Relaxed surfaces of SnNi9 (P4/m)

Miller indices refer to the conventional cell with roughly a = 5.6 Å, c = 3.6 Å. A slab's termination, or an adsorbate's site, needn't be the most stable one. Unless it was free, the lattice is the bulk crystal's, which may come from another functional.

A (121) slab (45 Ni and 5 Sn atoms, net moment 28.6 μB), relaxed in r2SCAN:
50
Lattice="6.6759 0 0 -2.8577 8.2598 0 0 0 22.6551" pbc="T T F"
Sn 3.839 4.423 6.855
Ni -0.38 5.198 7.23
Ni 4.24 6.985 7.242
Ni 0.037 7.77 7.24
Ni 5.253 0.298 7.282
Ni 0.954 1.112 7.285
Ni 3.351 1.897 7.287
Ni -0.886 2.711 7.281
Ni 1.403 3.539 7.306
Ni 1.876 6.083 7.279
Ni 2.36 0.912 9.242
Ni 4.77 1.677 9.233
Ni 1.513 7.424 9.233
Ni 6.652 0.05 9.273
Ni 0.473 2.49 9.292
Ni 2.87 3.318 9.27
Ni 5.238 4.065 9.273
Ni 1.005 4.908 9.282
Ni 3.294 5.734 9.299
Sn -0.944 6.602 9.282
Sn 3.818 0.554 11.328
Ni -0.402 1.376 11.268
Ni 1.862 2.264 11.326
Ni 4.246 3.112 11.271
Ni 0.021 3.891 11.289
Ni 2.389 4.684 11.328
Ni 2.917 7.105 11.329
Ni 4.758 5.478 11.366
Ni 0.532 6.256 11.384
Ni -1.495 7.992 11.387
Ni 5.276 0.196 13.413
Ni 0.984 1.059 13.382
Ni 3.266 1.944 13.422
Sn -0.954 2.766 13.373
Ni 1.484 3.635 13.356
Ni 3.773 4.46 13.373
Ni -0.459 5.303 13.382
Ni 1.909 6.05 13.385
Ni -2.37 6.878 13.363
Ni 0.009 7.692 13.422
Ni 3.375 5.829 15.349
Ni 2.383 0.811 15.373
Ni 4.741 1.599 15.415
Ni 0.539 2.383 15.413
Ni 2.902 3.286 15.376
Ni 5.158 4.171 15.425
Ni -1.011 6.658 15.375
Ni 1.427 7.472 15.368
Ni -2.852 8.256 15.37
Sn 0.939 4.946 15.8

A (100) slab (36 Ni and 4 Sn atoms, net moment 21.8 μB), relaxed in r2SCAN:
40
Lattice="6.6759 0 0 2.8577 6.0334 0 0 0 25.5624" pbc="T T F"
Sn 9.48 6 7.095
Ni 7.121 2.427 7.933
Ni 5.242 5.397 7.933
Ni 2.802 1.773 8.433
Ni 7.573 4.793 8.391
Ni 5.174 1.221 8.867
Ni 3.318 4.153 8.867
Ni 0.973 0.616 9.432
Ni 5.689 3.6 9.39
Ni 3.363 0.004 9.983
Ni 1.443 3.038 9.983
Ni 3.811 2.412 10.495
Ni 8.587 5.434 10.466
Ni 6.226 1.835 10.984
Ni 4.324 4.841 10.984
Ni 1.955 1.237 11.628
Ni 6.711 4.247 11.608
Ni 4.23 0.558 12.186
Ni 2.316 3.584 12.186
Sn 0.001 0.001 12.773
Sn 4.766 3.016 12.79
Ni 7.212 2.458 13.376
Ni 5.309 5.466 13.376
Ni 2.812 1.779 13.934
Ni 7.589 4.803 13.954
Ni 5.216 1.182 14.578
Ni 3.301 4.209 14.578
Ni 0.955 0.605 15.068
Ni 5.713 3.616 15.096
Ni 8.079 3.013 15.58
Ni 6.181 6.012 15.58
Ni 3.794 2.401 16.13
Ni 8.612 5.45 16.173
Ni 6.269 1.796 16.695
Ni 4.306 4.897 16.695
Ni 1.965 1.243 17.129
Ni 6.727 4.257 17.171
Ni 4.322 0.59 17.629
Ni 2.383 3.653 17.629
Sn 4.82 3.05 18.468

A (111) slab (72 Ni and 8 Sn atoms, net moment 45.4 μB), relaxed in r2SCAN:
80
Lattice="6.6759 0 0 2.8577 12.7943 0 0 0 24.9208" pbc="T T F"
Ni 4.169 11.726 7.382
Ni 6.629 0.952 7.62
Ni 4.682 7.393 7.662
Ni 3.352 9.487 7.829
Ni 5.232 3.037 7.86
Sn 2.698 2.807 8.049
Ni 8.563 11.558 8.042
Ni 3.825 5.18 8.063
Sn 7.476 9.204 8.073
Ni 4.333 0.744 8.297
Ni 2.417 7.167 8.322
Ni 1.431 4.992 8.721
Ni 6.181 11.37 8.698
Ni 1.936 0.562 9.016
Ni 6.674 6.941 9.028
Ni 7.123 2.612 9.262
Ni 5.224 8.996 9.282
Ni 5.728 4.732 9.458
Ni 3.776 11.096 9.563
Ni 6.203 0.361 9.841
Ni 4.298 6.746 9.858
Ni 4.773 2.427 10.071
Ni 2.862 8.812 10.102
Ni 3.399 4.485 10.313
Ni 8.148 10.875 10.334
Ni 3.837 0.205 10.604
Ni 1.925 6.595 10.621
Ni 2.445 2.181 10.848
Ni 7.208 8.57 10.869
Sn 7.622 4.269 11.146
Sn 5.717 10.667 11.153
Ni 1.401 0.017 11.334
Ni 6.167 6.404 11.343
Ni 6.629 1.936 11.693
Ni 4.726 8.327 11.705
Ni 5.16 3.987 11.892
Ni 3.248 10.37 11.916
Ni 3.765 6.111 12.179
Ni 8.535 12.513 12.161
Ni 4.283 1.782 12.457
Ni 2.381 8.176 12.464
Ni 2.899 3.847 12.741
Ni 7.663 10.239 12.76
Ni 1.504 5.971 13.029
Ni 6.273 12.382 13.005
Ni 1.938 1.631 13.215
Ni 6.711 8.022 13.228
Ni 7.173 3.554 13.578
Ni 5.263 9.941 13.586
Sn 5.718 5.689 13.775
Sn 3.804 12.085 13.767
Ni 6.132 1.388 14.052
Ni 4.219 7.777 14.073
Ni 4.739 3.363 14.3
Ni 2.827 9.753 14.317
Ni 3.266 5.473 14.607
Ni 8.05 11.878 14.587
Ni 3.802 1.146 14.819
Ni 1.891 7.531 14.85
Ni 2.366 3.212 15.063
Ni 7.137 9.597 15.08
Ni 5.746 11.656 15.358
Ni 7.612 5.226 15.462
Ni 1.44 0.962 15.639
Ni 6.217 7.346 15.659
Ni 6.666 3.017 15.892
Ni 4.728 9.396 15.904
Ni 5.233 4.966 16.2
Ni 3.341 11.382 16.222
Ni 4.247 2.791 16.599
Ni 2.331 9.214 16.624
Sn 5.864 0.754 16.848
Ni 2.839 4.778 16.858
Sn 3.966 7.151 16.872
Ni 7.634 11.194 16.879
Ni 3.312 0.471 17.091
Ni 8.108 6.921 17.061
Ni 1.982 2.565 17.259
Ni 6.711 9.006 17.3
Ni 5.353 11.027 17.539

A (110) slab (54 Ni and 6 Sn atoms, net moment 33.2 μB), relaxed in r2SCAN:
60
Lattice="7.14 0 0 0 7.9779 0 0 0 26.2468" pbc="T T F"
Sn 0.018 3.968 7.05
Ni 1.797 0.024 7.412
Ni 1.812 2.353 8.071
Ni 5.312 2.428 8.109
Ni 0.04 6.377 8.062
Ni 3.534 6.398 8.083
Ni 3.619 0.83 8.699
Ni 7.086 0.843 8.665
Ni 1.806 4.748 8.798
Ni 5.328 4.804 8.781
Ni 5.363 7.127 9.389
Ni 3.562 3.2 9.514
Ni 1.785 7.11 9.511
Ni 0 3.167 9.573
Ni 1.795 1.683 10.331
Ni 5.346 1.677 10.31
Ni 3.585 5.498 10.322
Ni 7.124 5.491 10.308
Ni 1.783 3.982 11.113
Ni 5.35 3.976 11.119
Sn 3.582 7.962 11.136
Sn 7.129 7.971 11.115
Ni 3.564 2.457 11.919
Ni 0.005 2.436 11.962
Ni 1.783 6.28 11.956
Ni 5.36 6.285 11.957
Ni 0.005 4.794 12.662
Ni 3.564 4.802 12.672
Ni 1.78 0.815 12.825
Ni 5.358 0.82 12.814
Ni 1.788 3.169 13.433
Ni 5.35 3.174 13.422
Ni 3.575 7.173 13.584
Ni 7.134 7.165 13.575
Ni 7.134 1.532 14.328
Ni 3.575 1.553 14.285
Ni 1.79 5.682 14.29
Ni 5.353 5.686 14.291
Ni 1.78 0.013 15.127
Ni 5.353 0.007 15.134
Sn 0.012 4.005 15.111
Sn 3.559 3.996 15.131
Ni 1.776 2.312 15.937
Ni 5.365 2.306 15.916
Ni 0.015 6.469 15.925
Ni 3.553 6.475 15.939
Ni 3.57 0.821 16.673
Ni 7.132 0.789 16.733
Ni 5.355 4.857 16.736
Ni 1.793 4.84 16.858
Ni 5.376 7.219 17.448
Ni 0.049 3.159 17.548
Ni 1.758 7.163 17.465
Ni 3.516 3.146 17.582
Ni 1.742 1.561 18.138
Ni 5.382 1.636 18.176
Ni 3.61 5.59 18.185
Ni 7.104 5.569 18.163
Ni 5.367 3.965 18.834
Sn 3.588 0.021 19.197
